Relaxed structures from a DFT study of O at the Σ7 (321)[-111] symmetric tilt grain boundary in bcc W

They can include metastable forms and reference structures, such as a clean host or a free molecule. Learned potentials proposed many of the starting structures, and made any amorphous part.

A periodic cell (OW150), relaxed in r2SCAN with the first 20 atoms held:
151
Lattice="7.3185 6.8458 0 -6.4037 6.8458 0 0 0 25.9923" pbc="T T T"
W 0.449 1.199 0.609
W -3.21 8.045 0.609
W -0.466 8.045 0.609
W 2.279 8.045 0.609
W 5.023 8.045 0.609
W -3.27 3.723 1.105
W -0.526 3.723 1.105
W 2.218 3.723 1.105
W -1.441 10.569 1.105
W 1.303 10.569 1.105
W -4.956 8.118 24.26
W -2.211 8.118 24.26
W 0.534 8.118 24.26
W 3.278 8.118 24.26
W 6.022 8.118 24.26
W -4.142 5.716 25.335
W -1.397 5.716 25.335
W 1.347 5.716 25.335
W 4.092 5.716 25.335
W 0.432 12.562 25.335
W -4.15 6.083 2.147
W -1.406 6.084 2.149
W 1.339 6.084 2.149
W 4.084 6.084 2.149
W 0.425 12.929 2.149
W -1.394 1.727 3.014
W 1.349 1.726 3.013
W -2.309 8.573 3.013
W 0.436 8.573 3.014
W 3.181 8.573 3.014
W -2.321 4.139 3.771
W 0.424 4.139 3.77
W 3.17 4.138 3.77
W -0.49 10.985 3.772
W 2.254 10.984 3.774
W -5.98 6.583 4.665
W -3.236 6.584 4.666
W -0.491 6.583 4.666
W 2.254 6.585 4.667
W 4.997 6.584 4.667
W -0.488 2.192 5.51
W 2.258 2.19 5.506
W -1.398 9.036 5.508
W 1.346 9.037 5.511
W 4.087 9.038 5.514
W -4.143 4.62 6.329
W -1.398 4.622 6.326
W 1.348 4.62 6.323
W 4.093 4.622 6.328
W 0.431 11.47 6.33
W -5.05 7.073 7.186
W -2.306 7.074 7.184
W 0.442 7.078 7.189
W 3.184 7.079 7.192
W 5.928 7.079 7.19
W -3.207 9.512 8.046
W -2.303 2.672 8.071
W 0.444 2.665 8.051
W -0.461 9.513 8.055
W 2.275 9.52 8.07
W -3.218 5.091 8.847
W -0.476 5.09 8.837
W 2.271 5.099 8.839
W 5.014 5.102 8.847
W 1.354 11.943 8.847
W -0.454 0.734 9.727
W -4.11 7.563 9.717
W -1.363 7.566 9.714
W 1.38 7.565 9.737
W 4.122 7.58 9.734
W 1.424 3.091 10.603
W -2.194 9.937 10.626
W -1.34 3.126 10.7
W 0.5 9.973 10.698
W 3.234 9.978 10.706
W 0.373 5.596 11.247
W 3.182 5.539 11.269
W -5.09 5.566 11.262
W -2.338 5.567 11.259
W 5.882 5.556 11.26
O 1.762 4.311 12.231
W 0.505 1.132 12.345
W -3.144 7.98 12.319
W -0.411 7.986 12.337
W 2.334 7.986 12.341
W 5.079 7.982 12.338
W -1.372 5.643 13.627
W -4.109 5.652 13.614
W 0.468 12.511 13.617
W 1.34 5.729 13.674
W 4.153 5.715 13.652
W -1.346 10.002 14.103
W 1.408 9.991 14.109
W 4.149 9.972 14.115
W -0.46 3.107 14.192
W 2.298 3.137 14.156
W 0.477 0.763 15.171
W -3.195 7.621 15.15
W -0.457 7.632 15.157
W 2.302 7.64 15.182
W 5.051 7.618 15.178
W -2.28 5.131 16.033
W 0.465 5.133 16.041
W 3.209 5.132 16.027
W -0.444 11.967 16.031
W 2.299 11.973 16.027
W -1.351 2.713 16.796
W 1.397 2.708 16.794
W -2.27 9.561 16.784
W 0.476 9.56 16.787
W 3.225 9.565 16.792
W -4.089 7.109 17.683
W -1.349 7.112 17.68
W 1.396 7.112 17.688
W 4.144 7.108 17.69
W 6.888 7.106 17.687
W -3.178 4.653 18.533
W -0.436 4.653 18.537
W 2.309 4.653 18.529
W -1.348 11.497 18.528
W 1.397 11.498 18.529
W 0.483 2.221 19.347
W -3.175 9.067 19.343
W -0.432 9.067 19.344
W 2.313 9.067 19.346
W 5.057 9.066 19.349
W -5.009 6.607 20.205
W -2.264 6.608 20.205
W 0.479 6.607 20.206
W 3.223 6.605 20.207
W 5.969 6.605 20.207
W -1.353 4.164 21.087
W 1.392 4.162 21.086
W 4.136 4.163 21.084
W 0.477 11.01 21.084
W 3.221 11.01 21.084
W -0.423 1.737 21.857
W -4.082 8.583 21.857
W -1.338 8.584 21.856
W 1.406 8.584 21.856
W 4.15 8.584 21.857
W -3.19 6.101 22.738
W -0.446 6.1 22.738
W 2.298 6.1 22.738
W 5.043 6.099 22.738
W 1.384 12.945 22.738
W -2.299 3.704 23.709
W 0.445 3.704 23.712
W 3.19 3.704 23.711
W -0.47 10.55 23.711
W 2.275 10.55 23.711

A periodic cell (OW150), relaxed in r2SCAN with the first 20 atoms held:
151
Lattice="7.3185 6.8458 0 -6.4037 6.8458 0 0 0 25.9923" pbc="T T T"
W 0.449 1.199 0.609
W -3.21 8.045 0.609
W -0.466 8.045 0.609
W 2.279 8.045 0.609
W 5.023 8.045 0.609
W -3.27 3.723 1.105
W -0.526 3.723 1.105
W 2.218 3.723 1.105
W -1.441 10.569 1.105
W 1.303 10.569 1.105
W -4.956 8.118 24.26
W -2.211 8.118 24.26
W 0.534 8.118 24.26
W 3.278 8.118 24.26
W 6.022 8.118 24.26
W -4.142 5.716 25.335
W -1.397 5.716 25.335
W 1.347 5.716 25.335
W 4.092 5.716 25.335
W 0.432 12.562 25.335
W -4.154 6.082 2.149
W 1.335 6.084 2.15
W 4.08 6.083 2.148
W -1.409 6.084 2.15
W 0.42 12.929 2.15
W -1.401 1.728 3.014
W 1.344 1.726 3.013
W -2.315 8.572 3.015
W 0.431 8.573 3.013
W 3.174 8.574 3.014
W -2.329 4.139 3.773
W 0.416 4.138 3.771
W 3.16 4.139 3.772
W -0.498 10.985 3.772
W 2.246 10.985 3.773
W -5.991 6.583 4.667
W -3.246 6.583 4.668
W -0.502 6.584 4.668
W 2.242 6.585 4.665
W 4.987 6.584 4.666
W -0.5 2.191 5.507
W 2.246 2.19 5.508
W -1.41 9.036 5.507
W 1.33 9.037 5.512
W 4.075 9.037 5.51
W -4.158 4.621 6.332
W -1.412 4.621 6.328
W 1.33 4.622 6.325
W 4.079 4.623 6.324
W 0.416 11.468 6.33
W -5.066 7.075 7.19
W -2.324 7.075 7.192
W 0.421 7.078 7.192
W 3.163 7.081 7.188
W 5.909 7.076 7.186
W -3.219 9.513 8.039
W -2.331 2.67 8.058
W 0.424 2.672 8.059
W -0.488 9.517 8.069
W 2.251 9.519 8.067
W -3.241 5.089 8.85
W -0.503 5.099 8.846
W 2.255 5.103 8.832
W 4.99 5.098 8.847
W 1.332 11.938 8.85
W -0.49 0.713 9.714
W -4.14 7.568 9.726
W -1.4 7.577 9.728
W 1.341 7.571 9.736
W 4.088 7.574 9.726
W 1.434 3.128 10.554
W -1.411 3.119 10.67
W -2.288 9.976 10.681
W 0.453 9.974 10.695
W 3.196 9.969 10.689
W -5.111 5.55 11.268
W -2.375 5.566 11.278
W 0.379 5.588 11.261
W 3.117 5.554 11.265
W 5.866 5.554 11.267
O 0.055 3.179 12.11
W 0.461 1.117 12.332
W -3.205 8 12.335
W -0.45 7.978 12.335
W 2.297 7.981 12.332
W 4.985 7.932 12.357
W -4.122 5.689 13.618
W -1.375 5.729 13.636
W 1.376 5.707 13.639
W 4.115 5.664 13.618
W 0.455 12.514 13.619
W -1.299 9.988 14.104
W 1.44 9.989 14.1
W 4.187 10.005 14.104
W -0.382 3.185 14.181
W 2.411 3.156 14.182
W 0.493 0.792 15.153
W -3.16 7.628 15.172
W -0.412 7.636 15.174
W 2.329 7.628 15.155
W 5.077 7.627 15.161
W -2.264 5.13 16.035
W 0.479 5.133 16.038
W 3.23 5.133 16.035
W -0.432 11.975 16.028
W 2.311 11.98 16.024
W -1.339 2.715 16.811
W 1.412 2.714 16.801
W -2.243 9.562 16.801
W 0.5 9.566 16.787
W 3.242 9.565 16.784
W -4.076 7.114 17.684
W -1.329 7.113 17.689
W 1.418 7.116 17.685
W 4.16 7.114 17.681
W 6.905 7.113 17.683
W -3.166 4.657 18.53
W -0.419 4.657 18.535
W 2.326 4.656 18.532
W -1.332 11.502 18.529
W 1.412 11.502 18.526
W 0.497 2.223 19.35
W -3.162 9.068 19.348
W -0.416 9.07 19.346
W 2.326 9.069 19.344
W 5.07 9.069 19.345
W -4.998 6.608 20.206
W -2.253 6.608 20.206
W 0.492 6.609 20.207
W 3.237 6.609 20.206
W 5.981 6.608 20.204
W -1.344 4.165 21.086
W 1.402 4.165 21.086
W 4.147 4.166 21.083
W 0.487 11.011 21.083
W 3.231 11.011 21.083
W -0.417 1.739 21.857
W -4.075 8.585 21.858
W -1.331 8.585 21.858
W 1.413 8.585 21.857
W 4.157 8.584 21.857
W -3.185 6.1 22.738
W -0.44 6.101 22.738
W 2.305 6.1 22.738
W 5.049 6.1 22.738
W 1.39 12.946 22.737
W -2.296 3.705 23.711
W 0.449 3.704 23.711
W 3.194 3.704 23.712
W -0.466 10.55 23.71
W 2.278 10.55 23.711

A periodic cell (OW150), relaxed in r2SCAN with the first 20 atoms held:
151
Lattice="7.3185 6.8458 0 -6.4037 6.8458 0 0 0 25.9923" pbc="T T T"
W 0.449 1.199 0.609
W -3.21 8.045 0.609
W -0.466 8.045 0.609
W 2.279 8.045 0.609
W 5.023 8.045 0.609
W -3.27 3.723 1.105
W -0.526 3.723 1.105
W 2.218 3.723 1.105
W -1.441 10.569 1.105
W 1.303 10.569 1.105
W -4.956 8.118 24.26
W -2.211 8.118 24.26
W 0.534 8.118 24.26
W 3.278 8.118 24.26
W 6.022 8.118 24.26
W -4.142 5.716 25.335
W -1.397 5.716 25.335
W 1.347 5.716 25.335
W 4.092 5.716 25.335
W 0.432 12.562 25.335
W 1.336 6.085 2.15
W 0.422 12.93 2.15
W -4.153 6.084 2.15
W -1.409 6.085 2.151
W 4.081 6.084 2.15
W -1.399 1.728 3.015
W 1.347 1.727 3.014
W -2.313 8.574 3.015
W 0.431 8.574 3.016
W 3.176 8.574 3.016
W -2.327 4.139 3.772
W 0.418 4.139 3.773
W 3.163 4.139 3.773
W -0.496 10.985 3.774
W 2.248 10.985 3.774
W -5.988 6.584 4.669
W -3.242 6.585 4.671
W -0.498 6.585 4.668
W 2.245 6.586 4.668
W 4.99 6.584 4.668
W -0.496 2.193 5.511
W 2.251 2.192 5.511
W -1.408 9.038 5.515
W 1.334 9.039 5.515
W 4.078 9.039 5.512
W -4.153 4.623 6.332
W -1.408 4.623 6.331
W 1.337 4.622 6.328
W 4.082 4.622 6.328
W 0.422 11.468 6.33
W -5.06 7.077 7.192
W -2.317 7.079 7.193
W 0.427 7.079 7.193
W 3.17 7.08 7.191
W 5.913 7.078 7.19
W -2.313 2.674 8.065
W 0.438 2.667 8.053
W -3.222 9.516 8.063
W -0.483 9.517 8.072
W 2.261 9.52 8.072
W -0.49 5.098 8.841
W 2.253 5.097 8.839
W 5.001 5.097 8.842
W 1.339 11.943 8.848
W -3.234 5.099 8.851
W -0.467 0.73 9.721
W -4.122 7.568 9.728
W -1.38 7.571 9.737
W 1.348 7.578 9.733
W 4.092 7.574 9.728
W -1.384 3.113 10.642
W 1.407 3.124 10.633
W -2.274 9.981 10.695
W 0.468 9.977 10.707
W 3.211 9.975 10.695
W 3.153 5.598 11.23
W -2.345 5.54 11.273
W -5.099 5.559 11.265
W 0.388 5.555 11.257
W 5.872 5.562 11.258
W 0.468 1.064 12.311
W -3.179 7.968 12.327
W -0.436 7.972 12.336
W 2.303 7.972 12.346
W 5.065 7.991 12.325
O 1.012 3.821 12.696
W -4.12 5.665 13.618
W -1.413 5.719 13.638
W 1.354 5.714 13.631
W 4.114 5.669 13.598
W 0.458 12.496 13.605
W 2.386 3.136 14.146
W -0.447 3.152 14.149
W -1.328 9.982 14.103
W 1.427 9.982 14.11
W 4.181 9.985 14.112
W 0.487 0.784 15.143
W -3.165 7.615 15.175
W -0.423 7.63 15.169
W 2.329 7.643 15.171
W 5.067 7.621 15.152
W -2.274 5.126 16.038
W 0.474 5.137 16.04
W 3.218 5.13 16.013
W -0.44 11.974 16.018
W 2.305 11.972 16.022
W -1.343 2.713 16.79
W 1.406 2.716 16.782
W -2.248 9.56 16.792
W 0.492 9.563 16.784
W 3.238 9.559 16.788
W -4.081 7.112 17.68
W -1.334 7.112 17.686
W 1.412 7.113 17.684
W 4.159 7.11 17.679
W 6.9 7.111 17.673
W -3.169 4.654 18.53
W -0.422 4.654 18.534
W 2.324 4.655 18.524
W -1.336 11.501 18.523
W 1.407 11.5 18.523
W 0.495 2.222 19.341
W -3.166 9.069 19.343
W -0.421 9.068 19.344
W 2.324 9.068 19.344
W 5.069 9.066 19.342
W -5.001 6.608 20.202
W -2.257 6.607 20.204
W 0.489 6.608 20.205
W 3.233 6.607 20.202
W 5.979 6.607 20.201
W -1.345 4.163 21.082
W 1.4 4.164 21.082
W 4.144 4.165 21.081
W 0.484 11.011 21.08
W 3.228 11.01 21.082
W -0.418 1.738 21.855
W -4.077 8.584 21.855
W -1.333 8.585 21.855
W 1.412 8.584 21.856
W 4.157 8.584 21.856
W -3.186 6.1 22.736
W -0.442 6.1 22.736
W 2.303 6.101 22.736
W 5.047 6.1 22.736
W 1.388 12.946 22.735
W -2.297 3.705 23.711
W 0.448 3.704 23.709
W 3.193 3.704 23.711
W -0.467 10.55 23.709
W 2.277 10.55 23.708

A periodic cell (OW150), relaxed in r2SCAN with the first 20 atoms held:
151
Lattice="7.3185 6.8458 0 -6.4037 6.8458 0 0 0 25.9923" pbc="T T T"
W 0.449 1.199 0.609
W -3.21 8.045 0.609
W -0.466 8.045 0.609
W 2.279 8.045 0.609
W 5.023 8.045 0.609
W -3.27 3.723 1.105
W -0.526 3.723 1.105
W 2.218 3.723 1.105
W -1.441 10.569 1.105
W 1.303 10.569 1.105
W -4.956 8.118 24.26
W -2.211 8.118 24.26
W 0.534 8.118 24.26
W 3.278 8.118 24.26
W 6.022 8.118 24.26
W -4.142 5.716 25.335
W -1.397 5.716 25.335
W 1.347 5.716 25.335
W 4.092 5.716 25.335
W 0.432 12.562 25.335
W -4.152 6.068 2.148
W -1.407 6.068 2.147
W 1.336 6.069 2.147
W 4.08 6.068 2.146
W 0.422 12.914 2.147
W -1.397 1.7 3.013
W 1.348 1.7 3.012
W -2.31 8.546 3.014
W 0.434 8.547 3.014
W 3.178 8.547 3.014
W -2.325 4.108 3.768
W 0.42 4.107 3.769
W 3.164 4.107 3.768
W -0.496 10.954 3.768
W 2.248 10.953 3.768
W -5.986 6.542 4.664
W -3.241 6.542 4.666
W -0.498 6.543 4.666
W 2.246 6.543 4.664
W 4.99 6.543 4.663
W -0.491 2.144 5.504
W 2.253 2.14 5.504
W -1.407 8.987 5.506
W 1.335 8.99 5.507
W 4.079 8.991 5.508
W -4.149 4.568 6.329
W -1.405 4.569 6.328
W 1.336 4.566 6.324
W 4.08 4.566 6.322
W 0.423 11.412 6.325
W -5.059 7.009 7.182
W -2.312 7.008 7.191
W 0.427 7.011 7.191
W 3.166 7.012 7.184
W 5.913 7.008 7.18
W -2.313 2.597 8.044
W 0.43 2.597 8.042
W -3.222 9.441 8.047
W -0.482 9.444 8.053
W 2.255 9.445 8.057
W 2.249 5.024 8.845
W 4.995 5.028 8.841
W -3.222 5.018 8.857
W -0.483 5.02 8.861
W 1.346 11.866 8.851
W -0.471 0.626 9.702
W -4.123 7.464 9.705
W -1.377 7.472 9.732
W 1.348 7.487 9.733
W 4.088 7.489 9.709
W -1.392 3.027 10.635
W 1.367 3.024 10.615
W -2.277 9.902 10.632
W 3.19 9.893 10.645
W 0.451 9.904 10.665
W -2.326 5.428 11.325
W 0.412 5.442 11.33
W -5.084 5.453 11.296
W 3.129 5.471 11.273
W -0.537 12.308 11.263
W 0.433 1.032 12.223
W -3.168 7.907 12.238
W 4.999 7.899 12.25
W -0.435 7.955 12.311
W 2.294 7.953 12.313
W 2.278 3.366 13.208
W -0.539 3.333 13.255
W 4.092 5.729 13.636
W 0.403 12.563 13.632
W -4.158 5.819 13.663
W -1.415 5.832 13.697
W 1.33 5.821 13.697
W 4.126 10.099 14.01
W -1.353 10.024 14.054
W 1.408 10.053 14.069
O 1.716 2.354 14.882
W 5.07 7.766 15.095
W 0.413 0.819 15.172
W -0.428 7.742 15.185
W 2.34 7.734 15.168
W -3.179 7.807 15.174
W -2.282 5.212 16.042
W 3.214 5.191 16.036
W -0.464 12.039 16.027
W 2.285 12.055 16.028
W 0.462 5.224 16.072
W -1.32 2.805 16.766
W 0.509 9.637 16.788
W 3.246 9.642 16.765
W 1.445 2.809 16.854
W -2.198 9.651 16.862
W -4.075 7.176 17.686
W -1.337 7.178 17.693
W 1.413 7.18 17.686
W 4.157 7.178 17.662
W 6.893 7.185 17.663
W -3.171 4.716 18.526
W -0.423 4.708 18.538
W 2.33 4.72 18.547
W -1.327 11.569 18.54
W 1.407 11.563 18.528
W 2.331 9.123 19.339
W 5.069 9.122 19.334
W 0.49 2.274 19.362
W -3.165 9.123 19.367
W -0.41 9.12 19.358
W -5.001 6.653 20.205
W -2.256 6.652 20.21
W 0.491 6.654 20.207
W 3.239 6.66 20.205
W 5.978 6.657 20.205
W -1.348 4.2 21.082
W 1.4 4.203 21.09
W 4.146 4.202 21.088
W 0.487 11.046 21.081
W 3.229 11.044 21.079
W -0.421 1.769 21.858
W -4.079 8.615 21.864
W -1.331 8.616 21.861
W 1.416 8.616 21.859
W 4.158 8.617 21.855
W -3.185 6.121 22.735
W -0.44 6.121 22.736
W 2.307 6.123 22.734
W 5.051 6.121 22.733
W 1.39 12.966 22.734
W -2.295 3.716 23.704
W 0.448 3.716 23.707
W 3.192 3.716 23.709
W -0.466 10.562 23.708
W 2.278 10.563 23.704

A periodic cell (OW149), relaxed in r2SCAN with the first 20 atoms held:
150
Lattice="7.3185 6.8458 0 -6.4037 6.8458 0 0 0 25.9923" pbc="T T T"
W 0.449 1.199 0.609
W -3.21 8.045 0.609
W -0.466 8.045 0.609
W 2.279 8.045 0.609
W 5.023 8.045 0.609
W -3.27 3.723 1.105
W -0.526 3.723 1.105
W 2.218 3.723 1.105
W -1.441 10.569 1.105
W 1.303 10.569 1.105
W -4.956 8.118 24.26
W -2.211 8.118 24.26
W 0.534 8.118 24.26
W 3.278 8.118 24.26
W 6.022 8.118 24.26
W -4.142 5.716 25.335
W -1.397 5.716 25.335
W 1.347 5.716 25.335
W 4.092 5.716 25.335
W 0.432 12.562 25.335
W -4.142 6.081 2.155
W -1.399 6.08 2.158
W 1.346 6.08 2.157
W 4.088 6.081 2.157
W 0.431 12.926 2.155
W -1.385 1.723 3.023
W 1.357 1.721 3.024
W -2.302 8.567 3.023
W 0.444 8.566 3.021
W 3.19 8.567 3.023
W -2.31 4.133 3.785
W 0.434 4.132 3.786
W 3.177 4.133 3.783
W -0.48 10.978 3.78
W 2.264 10.978 3.782
W -5.968 6.577 4.678
W -3.224 6.575 4.678
W -0.477 6.572 4.683
W 2.265 6.573 4.687
W 5.009 6.576 4.68
W -0.475 2.188 5.528
W 2.271 2.186 5.529
W -1.388 9.025 5.521
W 1.359 9.026 5.522
W 4.101 9.023 5.528
W -4.127 4.611 6.343
W -1.381 4.611 6.348
W 4.105 4.61 6.344
W 0.443 11.456 6.344
W 1.37 4.613 6.364
W -5.036 7.067 7.2
W -2.293 7.065 7.202
W 0.458 7.058 7.213
W 3.201 7.059 7.219
W 5.945 7.067 7.203
W -2.29 2.647 8.092
W 0.461 2.663 8.088
W -3.196 9.507 8.079
W -0.443 9.489 8.071
W 2.297 9.496 8.07
W -3.202 5.08 8.862
W -0.449 5.08 8.871
W 2.313 5.08 8.948
W 5.017 5.097 8.859
W 1.365 11.932 8.86
W -0.436 0.72 9.745
W -1.35 7.547 9.737
W -4.1 7.564 9.736
W 1.425 7.526 9.753
W 4.134 7.53 9.774
W 0.552 9.923 10.633
W -1.32 3.13 10.695
W 1.428 3.126 10.695
W -2.227 9.955 10.66
W 3.248 9.957 10.697
W -5.093 5.537 11.266
W -2.329 5.548 11.271
W 0.457 5.521 11.272
W 5.878 5.511 11.281
O 4.372 4.38 12.155
W 0.513 1.131 12.335
W -3.154 7.969 12.324
W -0.369 7.96 12.303
W 2.358 7.964 12.319
W 5.084 7.999 12.308
W 4.022 5.754 13.51
W -4.12 5.691 13.614
W -1.367 5.693 13.61
W 1.361 5.707 13.617
W 0.47 12.594 13.624
W -1.368 10.023 14.043
W -0.434 3.151 14.084
W 1.391 10.021 14.065
W 4.134 10.015 14.087
W 2.262 3.144 14.153
W -3.194 7.644 15.147
W 5.016 7.646 15.131
W -0.466 7.659 15.136
W 2.275 7.668 15.148
W 0.461 0.793 15.16
W -2.287 5.146 16.011
W 0.453 5.15 16.009
W 3.204 5.154 15.971
W -0.483 12 15.977
W 2.282 11.992 16.013
W -1.366 2.731 16.764
W 1.381 2.735 16.77
W -2.277 9.582 16.759
W 0.454 9.589 16.756
W 3.209 9.581 16.765
W -4.101 7.125 17.668
W -1.357 7.129 17.663
W 1.386 7.126 17.656
W 4.128 7.124 17.655
W 6.873 7.125 17.664
W -3.188 4.667 18.512
W -0.442 4.667 18.512
W 2.302 4.671 18.506
W -1.364 11.516 18.501
W 1.381 11.513 18.503
W 0.473 2.233 19.33
W -3.186 9.083 19.326
W -0.441 9.081 19.323
W 2.302 9.08 19.325
W 5.047 9.079 19.327
W -5.017 6.618 20.191
W -2.271 6.619 20.19
W 0.472 6.618 20.189
W 3.216 6.618 20.187
W 5.959 6.616 20.189
W -1.359 4.172 21.069
W 1.386 4.173 21.07
W 4.131 4.173 21.067
W 0.47 11.019 21.067
W 3.214 11.019 21.067
W -0.429 1.745 21.847
W -4.088 8.591 21.847
W -1.344 8.592 21.847
W 1.4 8.593 21.846
W 4.145 8.591 21.846
W -3.194 6.104 22.729
W -0.449 6.107 22.727
W 2.295 6.106 22.727
W 5.039 6.107 22.727
W 1.38 12.951 22.728
W -2.302 3.708 23.7
W 0.443 3.707 23.698
W 3.187 3.708 23.701
W -0.472 10.554 23.7
W 2.271 10.553 23.7

A periodic cell (OW150), relaxed in r2SCAN with the first 20 atoms held:
151
Lattice="7.3185 6.8458 0 -6.4037 6.8458 0 0 0 25.9923" pbc="T T T"
W 0.449 1.199 0.609
W -3.21 8.045 0.609
W -0.466 8.045 0.609
W 2.279 8.045 0.609
W 5.023 8.045 0.609
W -3.27 3.723 1.105
W -0.526 3.723 1.105
W 2.218 3.723 1.105
W -1.441 10.569 1.105
W 1.303 10.569 1.105
W -4.956 8.118 24.26
W -2.211 8.118 24.26
W 0.534 8.118 24.26
W 3.278 8.118 24.26
W 6.022 8.118 24.26
W -4.142 5.716 25.335
W -1.397 5.716 25.335
W 1.347 5.716 25.335
W 4.092 5.716 25.335
W 0.432 12.562 25.335
W -4.15 6.083 2.147
W -1.406 6.084 2.147
W 1.339 6.084 2.147
W 4.084 6.085 2.146
W 0.425 12.929 2.146
W -1.396 1.729 3.012
W 1.349 1.728 3.01
W -2.309 8.573 3.01
W 0.436 8.574 3.011
W 3.18 8.574 3.013
W -2.321 4.14 3.77
W 0.422 4.139 3.767
W 3.168 4.139 3.766
W -0.491 10.985 3.769
W 2.253 10.986 3.77
W -5.981 6.584 4.661
W -3.237 6.585 4.663
W -0.492 6.586 4.663
W 2.252 6.587 4.662
W 4.996 6.585 4.662
W -0.49 2.192 5.505
W 2.257 2.192 5.5
W -1.4 9.038 5.503
W 1.344 9.04 5.506
W 4.085 9.04 5.509
W -4.144 4.623 6.328
W -1.401 4.624 6.325
W 1.345 4.626 6.315
W 4.09 4.626 6.316
W 0.431 11.469 6.322
W -5.055 7.076 7.18
W -2.306 7.077 7.182
W 0.438 7.08 7.184
W 3.182 7.085 7.185
W 5.923 7.08 7.182
W 0.439 2.672 8.035
W -3.211 9.516 8.034
W -0.465 9.515 8.048
W -2.304 2.675 8.065
W 2.272 9.521 8.067
W -3.22 5.097 8.846
W -0.475 5.096 8.838
W 2.267 5.104 8.82
W 5.013 5.103 8.828
W 1.35 11.943 8.842
W -0.467 0.736 9.724
W -4.111 7.562 9.697
W -1.364 7.567 9.718
W 1.37 7.574 9.727
W 4.108 7.574 9.727
W 1.424 3.143 10.569
W -2.201 9.986 10.595
W -1.353 3.138 10.676
W 0.496 9.975 10.692
W 3.23 9.974 10.694
W 3.141 5.554 11.25
W 5.866 5.542 11.253
W -5.091 5.564 11.259
W -2.341 5.565 11.267
W 0.414 5.558 11.263
W 0.402 1.048 12.258
W -3.13 8.011 12.298
W -0.423 7.978 12.336
W 2.324 7.981 12.33
W 5.056 7.974 12.344
O 1.728 2.587 12.512
W -4.121 5.691 13.614
W -1.365 5.671 13.623
W 1.379 5.702 13.645
W 4.108 5.661 13.608
W 0.438 12.496 13.61
W -1.334 9.986 14.124
W 1.417 9.984 14.11
W 4.157 9.989 14.117
W -0.48 3.144 14.221
W 2.339 3.187 14.344
W 0.462 0.766 15.166
W -3.182 7.617 15.181
W -0.437 7.628 15.172
W 2.306 7.627 15.162
W 5.036 7.606 15.167
W -2.278 5.138 16.034
W -0.445 11.97 16.032
W 2.298 11.976 16.021
W 0.465 5.138 16.051
W 3.222 5.134 16.055
W -1.353 2.712 16.782
W 1.399 2.711 16.823
W -2.246 9.556 16.827
W 0.484 9.561 16.791
W 3.225 9.564 16.788
W -4.091 7.109 17.691
W -1.343 7.111 17.693
W 1.405 7.114 17.691
W 4.147 7.116 17.689
W 6.888 7.11 17.688
W -3.176 4.652 18.532
W -0.431 4.652 18.539
W 2.317 4.656 18.546
W -1.339 11.502 18.538
W 1.402 11.498 18.53
W 2.316 9.068 19.347
W 0.481 2.22 19.356
W -3.172 9.066 19.358
W -0.423 9.065 19.354
W 5.058 9.066 19.351
W -5.007 6.604 20.21
W -2.262 6.606 20.209
W 0.482 6.606 20.211
W 3.228 6.607 20.212
W 5.972 6.605 20.209
W -1.351 4.165 21.089
W 1.394 4.163 21.093
W 4.14 4.163 21.09
W 0.481 11.01 21.088
W 3.224 11.011 21.087
W -0.422 1.738 21.86
W -4.08 8.582 21.861
W -1.335 8.583 21.86
W 1.41 8.584 21.86
W 4.152 8.585 21.857
W -3.189 6.099 22.74
W -0.445 6.1 22.741
W 2.3 6.1 22.741
W 5.045 6.1 22.74
W 1.385 12.945 22.739
W -2.299 3.705 23.713
W 0.447 3.703 23.713
W 3.191 3.704 23.714
W -0.468 10.55 23.714
W 2.276 10.55 23.713
